Relaxed structures from a DFT study of these cases:
- Nb (Im-3m)
- pseudomorphic Nb on bare TiN(100)

They can include metastable forms and reference structures, such as a clean host or a free molecule. Learned potentials proposed many of the starting structures, and made any amorphous part.

Whole layers (N8NbTi8), relaxed in r2SCAN+rVV10 with the first 4 atoms held:
17
Lattice="2.4854 -1.6569 0 1.6569 2.4854 0 0 0 36.8" pbc="T T F"
Ti 0 0 2
N 2.071 0.414 2
N 0 0 4.112
Ti 2.071 0.414 4.112
Ti 0 0 6.219
N 2.071 0.414 6.233
N 0 0 8.325
Ti 2.071 0.414 8.354
N 2.071 0.414 10.442
Ti 0 0 10.453
Ti 2.071 0.414 12.527
N 0 0 12.569
Ti 0 0 14.68
N 2.071 0.414 14.669
N 0 0 16.767
Ti 2.071 0.414 16.753
Nb 0 0 18.848

Whole layers (N8NbTi8), relaxed in r2SCAN+rVV10 with the first 4 atoms held:
17
Lattice="2.4854 -1.6569 0 1.6569 2.4854 0 0 0 36.8" pbc="T T F"
Ti 0 0 2
N 2.071 0.414 2
N 0 0 4.112
Ti 2.071 0.414 4.112
Ti 0 0 6.237
N 2.071 0.414 6.229
N 0 0 8.327
Ti 2.071 0.414 8.36
Ti 0 0 10.428
N 2.071 0.414 10.469
N 0 0 12.567
Ti 2.072 0.414 12.581
N 2.071 0.415 14.64
Ti 2.485 -1.657 14.691
Ti 2.071 0.414 16.686
N 0 0 17.066
Nb 0.828 1.243 18.886

Whole layers (N8NbTi8), relaxed in r2SCAN+rVV10 with the first 4 atoms held:
17
Lattice="2.4854 -1.6569 0 1.6569 2.4854 0 0 0 36.8" pbc="T T F"
Ti 0 0 2
N 2.071 0.414 2
N 0 0 4.112
Ti 2.071 0.414 4.112
Ti 0 0 6.237
N 2.071 0.414 6.229
N 0 0 8.328
Ti 2.071 0.414 8.36
Ti 0 0 10.428
N 2.071 0.414 10.469
N 0 0 12.568
Ti 2.071 0.414 12.581
N 2.071 0.414 14.64
Ti 0 0 14.692
Ti 2.071 0.414 16.687
N 0 0 17.066
Nb 1.243 -0.828 18.886

Whole layers (N8NbTi8), relaxed in PBEsol with the first 4 atoms held:
17
Lattice="2.4854 -1.6569 0 1.6569 2.4854 0 0 0 36.8" pbc="T T F"
Ti 0 0 2
N 2.071 0.414 2
N 0 0 4.112
Ti 2.071 0.414 4.112
Ti 0 0 6.2
N 2.071 0.414 6.215
N 0 0 8.29
Ti 2.071 0.414 8.324
Ti 0 0 10.399
N 2.071 0.414 10.398
N 0 0 12.506
Ti 2.071 0.414 12.467
Ti 0 0 14.606
N 2.071 0.414 14.585
Ti 2.071 0.414 16.636
N 0 0 16.691
Nb 0 0 18.73

Whole layers (N8NbTi8), relaxed in rev-vdW-DF2 with the first 4 atoms held:
17
Lattice="2.4854 -1.6569 0 1.6569 2.4854 0 0 0 36.8" pbc="T T F"
Ti 0 0 2
N 2.071 0.414 2
N 0 0 4.112
Ti 2.071 0.414 4.112
Ti 0 0 6.223
N 2.071 0.414 6.237
N 0 0 8.332
Ti 2.071 0.414 8.363
Ti 0 0 10.462
N 2.071 0.414 10.456
Ti 2.071 0.414 12.545
N 0 0 12.584
Ti 0 0 14.701
N 2.071 0.414 14.685
N 0 0 16.803
Ti 2.071 0.414 16.76
Nb 0 0 18.871

Whole layers (N8NbTi8), relaxed in RPBE with the first 4 atoms held:
17
Lattice="2.4854 -1.6569 0 1.6569 2.4854 0 0 0 36.8" pbc="T T F"
Ti 0 0 2
N 2.071 0.414 2
N 0 0 4.112
Ti 2.071 0.414 4.112
Ti 0 0 6.266
N 2.071 0.414 6.274
N 0 0 8.407
Ti 2.071 0.414 8.43
Ti 0 0 10.572
N 2.071 0.414 10.559
N 0 0 12.724
Ti 2.071 0.414 12.684
Ti 0 0 14.869
N 2.071 0.414 14.862
N 0 0 17.005
Ti 2.071 0.414 16.975
Nb 0 0 19.103

Whole layers (N8Nb2Ti8), relaxed in r2SCAN+rVV10 with the first 4 atoms held:
18
Lattice="2.4854 -1.6569 0 1.6569 2.4854 0 0 0 36.8" pbc="T T F"
Ti 0 0 2
N 2.071 0.414 2
N 0 0 4.112
Ti 2.071 0.414 4.112
Ti 0 0 6.222
N 2.071 0.414 6.233
N 0 0 8.317
Ti 2.071 0.414 8.366
Ti 0.001 0 10.432
N 2.072 0.414 10.457
Ti 2.072 0.414 12.536
N 0.001 0 12.564
Ti 0.001 0 14.705
N 2.072 0.414 14.662
Ti 2.072 0.414 16.724
N 0.001 -0.001 16.785
Nb 0.001 -0.001 18.922
Nb 2.073 0.413 21.042

Whole layers (N8Nb2Ti8), relaxed in r2SCAN+rVV10 with the first 4 atoms held:
18
Lattice="2.4854 -1.6569 0 1.6569 2.4854 0 0 0 36.8" pbc="T T F"
Ti 0 0 2
N 2.071 0.414 2
N 0 0 4.112
Ti 2.071 0.414 4.112
Ti 0.001 0 6.222
N 2.072 0.414 6.232
N 0.002 0 8.317
Ti 2.073 0.414 8.366
Ti 0.003 0 10.432
N 2.074 0.414 10.457
Ti 2.074 0.413 12.535
N 0.003 -0.001 12.564
Ti 0.004 -0.001 14.703
N 2.075 0.413 14.662
Ti 2.077 0.413 16.725
N 0.012 0 16.783
Nb 0.047 0.007 18.938
Nb 2.5 0.501 20.976

Whole layers (N8Nb2Ti8), relaxed in PBEsol with the first 4 atoms held:
18
Lattice="2.4854 -1.6569 0 1.6569 2.4854 0 0 0 36.8" pbc="T T F"
Ti 0 0 2
N 2.071 0.414 2
N 0 0 4.112
Ti 2.071 0.414 4.112
Ti 0 0 6.208
N 2.071 0.414 6.214
N 0 0 8.288
Ti 2.071 0.414 8.332
Ti 0 0 10.387
N 2.071 0.414 10.412
Ti 2.071 0.415 12.481
N 4.141 0.829 12.503
Ti 2.484 -1.657 14.624
N 2.07 0.415 14.587
Ti 2.073 0.415 16.622
N 0.007 0.002 16.707
Nb 0.044 0.008 18.832
Nb 2.48 0.495 20.815

Whole layers (N8Nb2Ti8), relaxed in rev-vdW-DF2 with the first 4 atoms held:
18
Lattice="2.4854 -1.6569 0 1.6569 2.4854 0 0 0 36.8" pbc="T T F"
Ti 0 0 2
N 2.071 0.414 2
N 0 0 4.112
Ti 2.071 0.414 4.112
Ti 0 0 6.227
N 2.071 0.414 6.237
N 0.001 0 8.326
Ti 2.072 0.414 8.374
Ti 0.001 0 10.445
N 2.072 0.414 10.471
N 0.001 0 12.58
Ti 2.072 0.414 12.556
Ti 0.001 0 14.721
N 2.072 0.414 14.682
Ti 2.074 0.415 16.737
N 0.008 0.001 16.821
Nb 0.039 0.008 18.968
Nb 2.47 0.494 21.002

Whole layers (N8Nb2Ti8), relaxed in RPBE with the first 4 atoms held:
18
Lattice="2.4854 -1.6569 0 1.6569 2.4854 0 0 0 36.8" pbc="T T F"
Ti 0 0 2
N 2.071 0.414 2
N 0 0 4.112
Ti 2.071 0.414 4.112
Ti 0 0 6.259
N 2.071 0.414 6.275
Ti 2.071 0.414 8.447
N 1.657 2.485 8.391
Ti 0 0 10.54
N 2.071 0.414 10.57
Ti 2.07 0.414 12.683
N 4.141 0.828 12.71
N 2.069 0.414 14.843
Ti 4.141 0.828 14.889
Ti 2.07 0.414 16.926
N 0.003 0.001 17.023
Nb 0.019 0.004 19.187
Nb 2.38 0.475 21.302

Whole layers (N8Nb3Ti8), relaxed in r2SCAN+rVV10 with the first 4 atoms held:
19
Lattice="2.4854 -1.6569 0 1.6569 2.4854 0 0 0 36.8" pbc="T T F"
Ti 0 0 2
N 2.071 0.414 2
N 0 0 4.112
Ti 2.071 0.414 4.112
Ti 0 0 6.23
N 2.071 0.414 6.231
N 0.001 0 8.325
Ti 2.072 0.414 8.36
Ti 0.001 0 10.438
N 2.072 0.414 10.46
Ti 2.072 0.414 12.55
N 0.002 0 12.565
Ti 0.003 0 14.693
N 2.074 0.414 14.671
Ti 2.076 0.415 16.731
N 0.009 0.001 16.791
Nb 0.035 0.007 18.928
Nb 2.44 0.487 21.09
Nb 0.895 0.178 22.992

Whole layers (N8Nb3Ti8), relaxed in r2SCAN+rVV10 with the first 4 atoms held:
19
Lattice="2.4854 -1.6569 0 1.6569 2.4854 0 0 0 36.8" pbc="T T F"
Ti 0 0 2
N 2.071 0.414 2
N 0 0 4.112
Ti 2.071 0.414 4.112
N 2.07 0.414 6.231
Ti 4.141 0.828 6.23
N 4.14 0.828 8.325
Ti 2.069 0.413 8.361
Ti 4.138 0.827 10.438
N 2.067 0.413 10.46
Ti 2.067 0.413 12.55
N 4.137 0.827 12.565
N 2.064 0.412 14.671
Ti 4.134 0.826 14.693
Ti 2.061 0.411 16.731
N 4.128 0.825 16.792
Nb 4.101 0.819 18.928
Nb 1.698 0.338 21.09
Nb 3.247 0.648 22.991

Whole layers (N8Nb3Ti8), relaxed in PBEsol with the first 4 atoms held:
19
Lattice="2.4854 -1.6569 0 1.6569 2.4854 0 0 0 36.8" pbc="T T F"
Ti 0 0 2
N 2.071 0.414 2
N 0 0 4.112
Ti 2.071 0.414 4.112
Ti 0 0 6.214
N 2.071 0.414 6.214
N 0.001 0 8.294
Ti 2.072 0.414 8.329
Ti 0.001 0 10.392
N 2.072 0.415 10.415
N 0.002 0 12.505
Ti 2.072 0.415 12.493
Ti 0.003 0.001 14.618
N 2.074 0.415 14.594
Ti 2.077 0.415 16.627
N 0.009 0.002 16.716
Nb 0.036 0.007 18.819
Nb 2.439 0.49 20.909
Nb 0.867 0.177 22.765

Whole layers (N8Nb3Ti8), relaxed in rev-vdW-DF2 with the first 4 atoms held:
19
Lattice="2.4854 -1.6569 0 1.6569 2.4854 0 0 0 36.8" pbc="T T F"
Ti 0 0 2
N 2.071 0.414 2
N 0 0 4.112
Ti 2.071 0.414 4.112
Ti 0 0 6.234
N 2.071 0.414 6.236
N 0 0 8.334
Ti 2.072 0.414 8.37
Ti 0.001 0 10.45
N 2.072 0.414 10.474
N 0.001 0 12.581
Ti 2.071 0.414 12.57
Ti 0.003 0.001 14.713
N 2.073 0.415 14.69
Ti 2.075 0.415 16.744
N 0.008 0.002 16.831
Nb 0.033 0.007 18.959
Nb 2.432 0.487 21.115
Nb 0.872 0.175 23.023

Whole layers (N8Nb3Ti8), relaxed in RPBE with the first 4 atoms held:
19
Lattice="2.4854 -1.6569 0 1.6569 2.4854 0 0 0 36.8" pbc="T T F"
Ti 0 0 2
N 2.071 0.414 2
N 0 0 4.112
Ti 2.071 0.414 4.112
Ti 0 0 6.271
N 2.071 0.414 6.273
Ti 2.071 0.414 8.441
N 4.142 0.829 8.401
Ti 4.141 0.829 10.546
N 2.07 0.414 10.576
Ti 2.069 0.414 12.704
N 4.141 0.829 12.712
Ti 2.484 -1.657 14.875
N 2.07 0.415 14.854
Ti 2.071 0.415 16.934
N 0.003 0.001 17.034
Nb 0.018 0.004 19.182
Nb 2.325 0.466 21.444
Nb 0.733 0.148 23.423
